Relaxed structures from a DFT study of interstitial H at the coherent twin boundary on (111) in BN (F-43m)

They can include metastable forms and reference structures, such as a clean host or a free molecule. Learned potentials proposed many of the starting structures, and made any amorphous part.

A guest at one site (B192HN192, charge +1), relaxed in r2SCAN:
385
Lattice="7.6573 -4.4209 0 0 8.8419 0 0 0 33.382" pbc="T T T"
N 7.656 -4.415 1.543
N 3.828 -2.204 1.544
N 6.38 -2.204 1.543
N 2.551 0.006 1.544
N 5.104 0.006 1.543
N 7.656 0.006 1.543
N 1.275 2.217 1.543
N 3.828 2.217 1.543
N 6.38 2.217 1.544
N 2.551 4.428 1.543
N 5.104 4.427 1.543
N 1.275 6.638 1.544
B 5.104 -2.941 2.057
B 1.275 -0.73 2.057
B 3.828 -0.73 2.057
B 6.38 -0.73 2.057
B -0.001 1.48 2.057
B 2.551 1.48 2.056
B 5.104 1.48 2.057
B 7.656 1.48 2.057
B 1.275 3.691 2.056
B 3.828 3.691 2.056
B 6.38 3.691 2.057
B 2.551 5.901 2.057
N 5.104 -2.94 3.63
N 1.275 -0.729 3.63
N 3.827 -0.729 3.63
N 6.379 -0.729 3.629
N 0 1.481 3.63
N 2.551 1.481 3.63
N 5.103 1.481 3.63
N 7.656 1.481 3.63
N 1.275 3.692 3.629
N 3.828 3.692 3.629
N 6.381 3.692 3.629
N 2.551 5.903 3.631
B 6.381 -3.676 4.142
B 2.551 -1.465 4.142
B 5.104 -1.466 4.142
B 7.656 -1.465 4.14
B 1.276 0.745 4.141
B 3.827 0.745 4.141
B 6.379 0.745 4.142
B 2.551 2.956 4.14
B 5.104 2.956 4.14
B 7.656 2.955 4.142
B 1.275 5.166 4.141
B 3.828 5.166 4.141
N 6.383 -3.675 5.718
N 2.551 -1.463 5.72
N 5.104 -1.465 5.718
N 7.655 -1.464 5.714
N 1.276 0.746 5.718
N 3.827 0.746 5.718
N 6.377 0.745 5.718
N 2.551 2.958 5.714
N 5.105 2.957 5.714
N 1.275 5.167 5.716
N 3.828 5.167 5.716
N -0.001 7.377 5.718
B 3.828 -2.203 6.227
B 6.381 -2.201 6.228
B 0.001 0.008 6.229
B 2.551 0.012 6.226
B 5.102 0.008 6.229
B 7.653 0.01 6.226
B 1.273 2.224 6.222
B 3.83 2.224 6.222
B 6.379 2.22 6.228
B 2.551 4.431 6.225
B 5.107 4.431 6.226
B 1.275 6.639 6.227
N 3.827 -2.204 7.804
N 6.382 -2.201 7.804
N 0.005 0.006 7.81
N 2.551 0.014 7.821
N 5.098 0.006 7.81
N 7.651 0.012 7.8
N 1.273 2.227 7.795
N 3.83 2.227 7.795
N 6.378 2.219 7.804
N 2.551 4.432 7.802
N 5.109 4.433 7.8
N 1.276 6.638 7.804
B 5.11 -2.94 8.319
B 1.279 -0.737 8.312
B 3.824 -0.737 8.312
B 6.377 -0.729 8.323
B 0.001 1.484 8.321
B 2.551 1.502 8.291
B 5.102 1.484 8.321
B 7.65 1.481 8.319
B 1.268 3.705 8.315
B 3.835 3.705 8.315
B 6.383 3.692 8.323
B 2.551 5.898 8.318
N 5.119 -2.944 9.907
N 3.828 -0.766 9.913
N 6.37 -0.727 9.909
N 0.01 1.487 9.905
N 5.093 1.487 9.905
N 7.642 1.477 9.908
N 2.551 1.702 9.856
N 1.251 3.732 9.904
N 3.852 3.732 9.904
N 6.39 3.694 9.909
N 2.551 5.888 9.91
N 1.275 8.076 9.913
B 7.654 -4.41 10.443
B 6.381 -2.2 10.434
B 5.106 0.011 10.443
B 7.638 0.017 10.434
B 6.379 2.22 10.434
B 1.233 2.301 10.424
B 3.869 2.301 10.424
B 2.551 4.432 10.435
B 5.122 4.438 10.434
B 1.253 6.577 10.442
B 3.849 6.577 10.442
B 2.551 -0.416 10.534
H 2.551 0.98 10.548
N 6.381 -2.213 11.994
N 2.551 -0.041 11.99
N 5.104 -0.004 11.993
N 7.651 -0.004 11.996
N 1.276 2.212 11.984
N 3.827 2.212 11.984
N 6.38 2.208 11.994
N 2.551 4.415 11.995
N 5.109 4.417 11.996
N 7.656 4.417 11.993
N 1.271 6.61 12.001
N 3.832 6.61 12.001
B 5.109 -1.482 12.526
B 7.651 -1.475 12.525
B 1.256 0.732 12.517
B 3.847 0.732 12.517
B 6.383 0.735 12.525
B 2.551 2.946 12.522
B 5.109 2.946 12.525
B 7.651 2.939 12.526
B 1.27 5.139 12.529
B 3.832 5.139 12.529
B 6.377 5.156 12.525
B 2.551 7.308 12.554
N 5.104 -1.48 14.075
N 7.656 -1.48 14.076
N 1.277 0.729 14.066
N 3.826 0.729 14.066
N 6.379 0.731 14.076
N 2.551 2.94 14.074
N 5.104 2.941 14.076
N 7.656 2.941 14.075
N 1.274 5.147 14.08
N 3.828 5.147 14.08
N 6.381 5.152 14.076
N 2.551 7.353 14.082
B 7.655 -2.953 14.604
B 3.831 -0.745 14.605
B 6.381 -0.743 14.606
B 2.551 1.468 14.6
B 5.105 1.468 14.604
B 7.656 1.466 14.607
B 1.275 3.675 14.607
B 3.828 3.675 14.607
B 6.379 3.678 14.606
B 2.551 5.878 14.613
B 5.104 5.887 14.607
B 1.272 8.097 14.605
N 3.828 -0.743 16.154
N 6.38 -0.743 16.157
N 0 1.467 16.155
N 2.551 1.466 16.153
N 5.103 1.467 16.155
N 7.656 1.467 16.157
N 1.275 3.677 16.158
N 3.827 3.677 16.158
N 6.38 3.678 16.157
N 2.551 5.886 16.159
N 5.104 5.888 16.157
N 1.275 8.099 16.154
B 6.38 -2.217 16.685
B 2.551 -0.006 16.683
B 5.104 -0.006 16.685
B 7.656 -0.006 16.686
B 1.275 2.204 16.684
B 3.827 2.204 16.684
B 6.38 2.204 16.685
B 2.551 4.413 16.687
B 5.104 4.414 16.686
B 7.656 4.415 16.685
B 1.275 6.625 16.686
B 3.828 6.625 16.686
N 6.38 -2.216 18.237
N 2.551 -0.005 18.237
N 5.104 -0.005 18.237
N 7.656 -0.005 18.238
N 1.275 2.205 18.237
N 3.827 2.205 18.237
N 6.38 2.205 18.237
N 2.551 4.415 18.239
N 5.104 4.416 18.238
N 7.656 4.416 18.237
N 1.275 6.626 18.238
N 3.828 6.626 18.238
B 5.104 -1.478 18.765
B 7.657 -1.479 18.765
B 1.275 0.732 18.765
B 3.828 0.732 18.765
B 6.38 0.732 18.765
B 2.551 2.942 18.765
B 5.104 2.942 18.765
B 7.656 2.942 18.765
B 1.275 5.153 18.765
B 3.828 5.153 18.765
B 6.38 5.153 18.765
B 2.551 7.364 18.765
N 5.104 -1.477 20.319
N 7.656 -1.478 20.319
N 1.275 0.733 20.319
N 3.828 0.733 20.319
N 6.38 0.733 20.319
N 2.551 2.943 20.32
N 5.104 2.943 20.319
N 7.656 2.943 20.319
N 1.275 5.154 20.32
N 3.828 5.154 20.32
N 6.38 5.154 20.319
N 2.551 7.364 20.319
B 7.656 -2.951 20.845
B 3.828 -0.74 20.845
B 6.38 -0.74 20.845
B 2.551 1.47 20.845
B 5.104 1.47 20.845
B 7.656 1.47 20.845
B 1.275 3.681 20.845
B 3.828 3.681 20.845
B 6.38 3.681 20.845
B 2.551 5.891 20.845
B 5.104 5.891 20.845
B 1.275 8.102 20.845
N 7.656 -2.95 22.402
N 3.828 -0.739 22.402
N 6.38 -0.739 22.402
N 2.551 1.471 22.402
N 5.104 1.471 22.402
N 7.656 1.471 22.402
N 1.275 3.682 22.402
N 3.828 3.682 22.402
N 6.38 3.682 22.402
N 2.551 5.892 22.402
N 5.104 5.892 22.402
N 1.275 8.103 22.402
B 6.38 -2.213 22.926
B 2.551 -0.002 22.926
B 5.104 -0.002 22.926
B 7.656 -0.002 22.926
B 1.275 2.208 22.926
B 3.828 2.208 22.926
B 6.38 2.208 22.926
B 2.551 4.419 22.926
B 5.104 4.419 22.926
B 7.656 4.419 22.926
B 1.275 6.629 22.926
B 3.828 6.629 22.926
N 6.38 -2.211 24.484
N 2.551 -0.001 24.484
N 5.104 -0.001 24.484
N 7.656 -0.001 24.484
N 1.275 2.209 24.484
N 3.828 2.209 24.484
N 6.38 2.209 24.484
N 2.551 4.42 24.484
N 5.104 4.42 24.484
N 7.656 4.42 24.484
N 1.275 6.63 24.484
N 3.828 6.63 24.484
B 5.104 -1.474 25.011
B 7.656 -1.474 25.011
B 1.275 0.736 25.011
B 3.828 0.736 25.011
B 6.38 0.736 25.011
B 2.551 2.947 25.011
B 5.104 2.947 25.011
B 7.656 2.947 25.011
B 1.275 5.157 25.011
B 3.828 5.157 25.011
B 6.38 5.157 25.011
B 2.551 7.368 25.011
N 6.38 -3.684 26.584
N 2.551 -1.473 26.584
N 5.104 -1.473 26.584
N 7.656 -1.473 26.584
N 1.275 0.737 26.584
N 3.828 0.737 26.584
N 6.38 0.737 26.584
N 2.551 2.948 26.584
N 5.104 2.948 26.584
N 7.656 2.948 26.584
N 1.275 5.158 26.584
N 3.828 5.158 26.584
B 7.656 -4.42 27.108
B 3.828 -2.21 27.108
B 6.38 -2.21 27.108
B 2.551 0.001 27.108
B 5.104 0.001 27.108
B 7.656 0.001 27.108
B 1.275 2.211 27.108
B 3.828 2.211 27.108
B 6.38 2.211 27.108
B 2.551 4.422 27.108
B 5.104 4.422 27.108
B 1.275 6.632 27.108
N 7.656 -4.419 28.67
N 3.828 -2.208 28.67
N 6.38 -2.208 28.67
N 2.551 0.002 28.67
N 5.104 0.002 28.67
N 7.656 0.002 28.67
N 1.275 2.212 28.67
N 3.828 2.212 28.67
N 6.38 2.212 28.67
N 2.551 4.423 28.67
N 5.104 4.423 28.67
N 1.275 6.633 28.67
B 5.104 -2.945 29.189
B 7.656 -2.945 29.189
B 1.275 -0.734 29.189
B 3.828 -0.734 29.189
B 6.38 -0.734 29.189
B 2.551 1.476 29.189
B 5.104 1.476 29.189
B 7.656 1.476 29.189
B 1.275 3.686 29.189
B 3.828 3.686 29.189
B 6.38 3.686 29.189
B 2.551 5.897 29.189
N 5.104 -2.944 30.755
N 7.656 -2.944 30.755
N 1.275 -0.733 30.755
N 3.828 -0.733 30.755
N 6.38 -0.733 30.755
N 2.551 1.477 30.755
N 5.104 1.477 30.755
N 7.656 1.477 30.755
N 1.275 3.688 30.755
N 3.828 3.688 30.755
N 6.38 3.688 30.755
N 2.551 5.898 30.755
B 6.38 -3.68 31.271
B 2.551 -1.47 31.272
B 5.104 -1.47 31.271
B 7.656 -1.47 31.271
B 1.275 0.741 31.271
B 3.828 0.741 31.271
B 6.38 0.741 31.271
B 2.551 2.951 31.271
B 5.104 2.951 31.271
B 7.656 2.951 31.271
B 1.275 5.162 31.271
B 3.828 5.162 31.271
N 6.38 -3.679 32.84
N 2.551 -1.469 32.84
N 5.104 -1.469 32.84
N 7.656 -1.469 32.84
N 1.275 0.742 32.84
N 3.828 0.742 32.84
N 6.38 0.742 32.84
N 2.551 2.952 32.84
N 5.104 2.952 32.84
N 7.656 2.952 32.84
N 1.275 5.163 32.84
N 3.828 5.163 32.84
B 7.656 -4.416 33.355
B 3.828 -2.205 33.355
B 6.38 -2.205 33.355
B 2.551 0.005 33.355
B 5.104 0.005 33.355
B 7.656 0.005 33.355
B 1.275 2.216 33.355
B 3.828 2.216 33.355
B 6.38 2.216 33.355
B 2.551 4.426 33.355
B 5.104 4.426 33.355
B 1.275 6.637 33.355

A guest at one site (B192HN192, charge +1), relaxed in r2SCAN:
385
Lattice="7.6573 -4.4209 0 0 8.8419 0 0 0 33.382" pbc="T T T"
N 6.387 -2.217 1.539
N 2.559 -0.006 1.539
N 5.111 -0.006 1.539
N 1.283 2.204 1.539
N 3.835 2.204 1.539
N 6.388 2.204 1.539
N 0.006 4.415 1.539
N 2.559 4.415 1.539
N 5.111 4.415 1.539
N 1.283 6.625 1.539
N 3.835 6.625 1.539
N 0.006 8.836 1.539
B 3.836 -0.743 2.053
B 6.388 -0.743 2.053
B 0.007 1.467 2.053
B 2.559 1.467 2.053
B 5.112 1.467 2.053
B 1.283 3.677 2.053
B 3.835 3.678 2.053
B 6.388 3.678 2.053
B 0.007 5.888 2.053
B 2.559 5.888 2.053
B 5.112 5.888 2.053
B 1.283 8.099 2.053
N 3.837 -0.744 3.624
N 6.39 -0.744 3.624
N 0.008 1.466 3.624
N 2.561 1.466 3.624
N 5.114 1.467 3.624
N 1.285 3.676 3.624
N 3.837 3.677 3.624
N 6.389 3.677 3.624
N 0.009 5.887 3.624
N 2.561 5.887 3.624
N 5.113 5.887 3.624
N 1.285 8.098 3.624
B 5.114 -1.481 4.137
B 1.285 0.729 4.136
B 3.838 0.73 4.136
B 6.39 0.729 4.137
B 0.009 2.939 4.137
B 2.561 2.939 4.137
B 5.114 2.94 4.137
B 1.285 5.149 4.136
B 3.837 5.15 4.137
B 6.39 5.15 4.137
B 0.009 7.36 4.136
B 2.562 7.36 4.136
N 5.116 -1.482 5.71
N 1.287 0.728 5.709
N 3.841 0.729 5.709
N 6.392 0.728 5.711
N 0.01 2.938 5.711
N 2.563 2.938 5.71
N 5.115 2.939 5.711
N 1.287 5.147 5.709
N 3.839 5.149 5.71
N 6.391 5.149 5.71
N 0.011 7.359 5.709
N 2.564 7.359 5.708
B 6.392 -2.219 6.221
B 2.566 -0.008 6.218
B 5.117 -0.008 6.222
B 1.287 2.201 6.221
B 3.84 2.202 6.222
B 6.392 2.202 6.221
B 0.011 4.411 6.222
B 2.563 4.411 6.222
B 5.115 4.412 6.22
B 1.288 6.619 6.218
B 3.84 6.623 6.22
B 0.011 8.833 6.219
N 6.393 -2.22 7.798
N 2.57 -0.008 7.789
N 5.118 -0.009 7.798
N 1.288 2.201 7.797
N 3.841 2.202 7.798
N 6.393 2.201 7.797
N 0.011 4.41 7.798
N 2.565 4.409 7.797
N 5.117 4.412 7.797
N 1.29 6.616 7.788
N 3.841 6.622 7.796
N 0.014 8.831 7.793
B 3.843 -0.745 8.31
B 6.393 -0.747 8.314
B 0.013 1.464 8.307
B 2.565 1.465 8.312
B 5.117 1.465 8.314
B 1.287 3.674 8.314
B 3.841 3.675 8.313
B 6.393 3.674 8.306
B 0.012 5.883 8.311
B 2.566 5.881 8.309
B 5.116 5.887 8.308
B 1.302 8.087 8.292
N 6.392 -0.752 9.908
N 3.844 -0.744 9.901
N 0.015 1.456 9.905
N 2.565 1.467 9.903
N 5.117 1.465 9.903
N 1.287 3.673 9.904
N 3.845 3.678 9.907
N 6.4 3.676 9.903
N 0.011 5.882 9.901
N 2.567 5.879 9.898
N 5.113 5.888 9.903
N 1.317 8.078 9.863
B 0.068 -0.04 10.343
B 6.383 -2.225 10.412
B 2.574 -0.007 10.411
B 5.114 -0.006 10.419
B 1.287 2.203 10.42
B 3.841 2.204 10.422
B 6.392 2.198 10.418
B 0.009 4.409 10.422
B 2.562 4.41 10.419
B 5.113 4.426 10.406
B 1.295 6.606 10.409
B 3.832 6.628 10.417
N 0.161 8.716 11.901
N 3.818 -2.204 11.995
N 6.359 -2.194 12.009
N 2.562 -0.001 11.989
N 5.101 0.008 11.993
N 7.655 -0.01 11.994
N 1.27 2.203 11.993
N 3.834 2.214 11.994
N 6.39 2.209 11.991
N 2.549 4.408 11.994
N 5.086 4.443 12.011
H 6.832 4.454 11.962
N 1.3 6.59 11.987
B 5.063 -1.429 12.528
B 1.304 0.744 12.517
B 3.828 0.743 12.517
B 6.38 0.733 12.519
B 2.553 2.942 12.52
B 5.104 2.937 12.532
B 0.004 2.953 12.53
B 1.278 5.137 12.517
B 3.771 5.173 12.531
B 0.05 7.29 12.509
B 2.549 7.367 12.518
B 6.064 -3.463 12.677
N 6.349 -3.661 14.094
N 5.082 -1.458 14.087
N 7.648 -1.468 14.081
N 1.258 0.739 14.071
N 3.816 0.743 14.078
N 6.371 0.74 14.078
N 2.543 2.95 14.078
N 7.652 2.95 14.066
N 5.096 2.951 14.079
N 1.265 5.158 14.079
N 3.804 5.167 14.087
N 2.539 7.374 14.078
B 5.051 -2.917 14.646
B 7.654 -2.927 14.61
B 3.807 -0.723 14.614
B 6.37 -0.726 14.612
B 2.542 1.48 14.607
B 5.093 1.473 14.609
B 7.647 1.473 14.608
B 1.269 3.69 14.611
B 3.813 3.686 14.611
B 6.366 3.674 14.602
B 2.528 5.902 14.614
B 1.265 8.109 14.605
N 7.644 -2.942 16.157
N 3.813 -0.729 16.164
N 6.369 -0.731 16.161
N 2.539 1.478 16.159
N 5.093 1.478 16.16
N 7.645 1.478 16.159
N 1.265 3.689 16.161
N 3.817 3.689 16.16
N 6.37 3.69 16.152
N 2.537 5.901 16.164
N 5.085 5.904 16.171
N 1.263 8.111 16.158
B 6.37 -2.202 16.693
B 2.538 0.006 16.691
B 5.092 0.006 16.692
B 7.647 0.005 16.691
B 1.266 2.216 16.69
B 3.816 2.214 16.69
B 6.37 2.214 16.688
B 2.539 4.426 16.692
B 5.091 4.423 16.691
B 7.647 4.425 16.686
B 1.262 6.637 16.691
B 3.808 6.641 16.699
N 6.37 -2.206 18.241
N 2.54 0.005 18.242
N 5.094 0.004 18.242
N 7.647 0.005 18.241
N 1.265 2.215 18.241
N 3.818 2.214 18.241
N 6.37 2.215 18.239
N 2.542 4.425 18.242
N 5.094 4.425 18.24
N 7.646 4.425 18.238
N 1.264 6.636 18.242
N 3.816 6.637 18.245
B 5.094 -1.469 18.771
B 7.647 -1.469 18.77
B 1.265 0.741 18.769
B 3.818 0.741 18.77
B 6.371 0.741 18.769
B 2.542 2.951 18.77
B 5.094 2.951 18.769
B 7.646 2.952 18.769
B 1.266 5.162 18.77
B 3.818 5.162 18.77
B 6.371 5.162 18.769
B 2.54 7.373 18.772
N 5.096 -1.47 20.322
N 7.648 -1.47 20.322
N 1.267 0.74 20.322
N 3.819 0.74 20.322
N 6.372 0.74 20.322
N 2.543 2.95 20.322
N 5.096 2.95 20.321
N 7.648 2.951 20.322
N 1.267 5.161 20.322
N 3.82 5.161 20.322
N 6.372 5.161 20.321
N 2.543 7.372 20.323
B 7.649 -2.944 20.849
B 3.82 -0.734 20.849
B 6.373 -0.734 20.849
B 2.544 1.476 20.849
B 5.096 1.476 20.849
B 7.649 1.477 20.849
B 1.268 3.687 20.849
B 3.82 3.687 20.849
B 6.372 3.687 20.849
B 2.544 5.897 20.849
B 5.097 5.897 20.849
B 1.267 8.108 20.849
N 7.65 -2.945 22.403
N 3.822 -0.735 22.404
N 6.374 -0.735 22.403
N 2.545 1.475 22.403
N 5.098 1.476 22.403
N 7.65 1.476 22.403
N 1.269 3.686 22.403
N 3.822 3.686 22.403
N 6.374 3.686 22.403
N 2.546 5.896 22.404
N 5.098 5.896 22.403
N 1.269 8.107 22.404
B 6.375 -2.209 22.928
B 2.546 0.002 22.929
B 5.099 0.002 22.929
B 7.651 0.002 22.928
B 1.27 2.212 22.928
B 3.822 2.212 22.928
B 6.375 2.212 22.928
B 2.546 4.422 22.929
B 5.098 4.422 22.928
B 7.651 4.423 22.929
B 1.27 6.633 22.929
B 3.822 6.633 22.929
N 6.376 -2.21 24.485
N 2.548 0.001 24.485
N 5.1 0.001 24.485
N 7.653 0.001 24.485
N 1.271 2.211 24.485
N 3.824 2.211 24.485
N 6.376 2.211 24.485
N 2.548 4.421 24.485
N 5.1 4.422 24.485
N 7.652 4.422 24.485
N 1.271 6.632 24.485
N 3.824 6.632 24.485
B 5.101 -1.473 25.013
B 7.653 -1.473 25.013
B 1.272 0.737 25.013
B 3.824 0.737 25.013
B 6.377 0.737 25.013
B 2.548 2.948 25.013
B 5.101 2.948 25.013
B 7.653 2.948 25.013
B 1.272 5.158 25.013
B 3.824 5.158 25.013
B 6.377 5.158 25.013
B 2.548 7.368 25.013
N 5.102 -1.474 26.584
N 7.655 -1.474 26.584
N 1.274 0.736 26.584
N 3.826 0.736 26.584
N 6.379 0.736 26.584
N 2.55 2.946 26.584
N 5.102 2.946 26.584
N 7.655 2.946 26.584
N 1.274 5.157 26.584
N 3.826 5.157 26.584
N 6.379 5.157 26.584
N 2.55 7.367 26.584
B 6.379 -2.212 27.108
B 2.551 -0.001 27.108
B 5.103 -0.001 27.108
B 7.655 -0.001 27.108
B 1.274 2.209 27.108
B 3.827 2.209 27.108
B 6.379 2.209 27.108
B 2.551 4.42 27.108
B 5.103 4.42 27.108
B 7.655 4.42 27.108
B 1.274 6.63 27.108
B 3.827 6.63 27.108
N 6.381 -2.213 28.668
N 2.552 -0.002 28.668
N 5.105 -0.002 28.668
N 1.276 2.208 28.668
N 3.828 2.208 28.668
N 6.381 2.208 28.668
N 0 4.419 28.668
N 2.552 4.419 28.668
N 5.105 4.419 28.668
N 1.276 6.629 28.668
N 3.828 6.629 28.668
N 0 8.84 28.668
B 3.829 -0.739 29.189
B 6.381 -0.739 29.189
B 0 1.471 29.189
B 2.553 1.471 29.189
B 5.105 1.471 29.189
B 1.277 3.682 29.189
B 3.829 3.682 29.189
B 6.381 3.682 29.189
B 0 5.892 29.189
B 2.553 5.892 29.189
B 5.105 5.892 29.189
B 1.277 8.103 29.189
N 3.831 -0.74 30.752
N 6.383 -0.74 30.752
N 0.002 1.47 30.752
N 2.554 1.47 30.752
N 5.107 1.47 30.752
N 1.278 3.681 30.752
N 3.831 3.681 30.752
N 6.383 3.681 30.752
N 0.002 5.891 30.752
N 2.554 5.891 30.752
N 5.107 5.891 30.752
N 1.278 8.102 30.752
B 5.107 -1.477 31.27
B 1.279 0.733 31.27
B 3.831 0.733 31.27
B 6.384 0.733 31.27
B 0.002 2.943 31.27
B 2.555 2.943 31.27
B 5.107 2.944 31.27
B 1.279 5.154 31.27
B 3.831 5.154 31.27
B 6.384 5.154 31.27
B 0.003 7.364 31.27
B 2.555 7.364 31.27
N 5.109 -1.478 32.836
N 1.28 0.732 32.836
N 3.833 0.732 32.836
N 6.385 0.732 32.836
N 0.004 2.942 32.836
N 2.557 2.942 32.836
N 5.109 2.943 32.836
N 1.28 5.153 32.836
N 3.833 5.153 32.836
N 6.385 5.153 32.836
N 0.004 7.363 32.836
N 2.557 7.363 32.836
B 6.386 -2.216 33.352
B 2.557 -0.005 33.352
B 5.11 -0.005 33.352
B 1.281 2.205 33.352
B 3.833 2.205 33.352
B 6.386 2.205 33.352
B 0.005 4.416 33.352
B 2.557 4.416 33.352
B 5.11 4.416 33.352
B 1.281 6.626 33.352
B 3.833 6.626 33.352
B 0.005 8.837 33.352
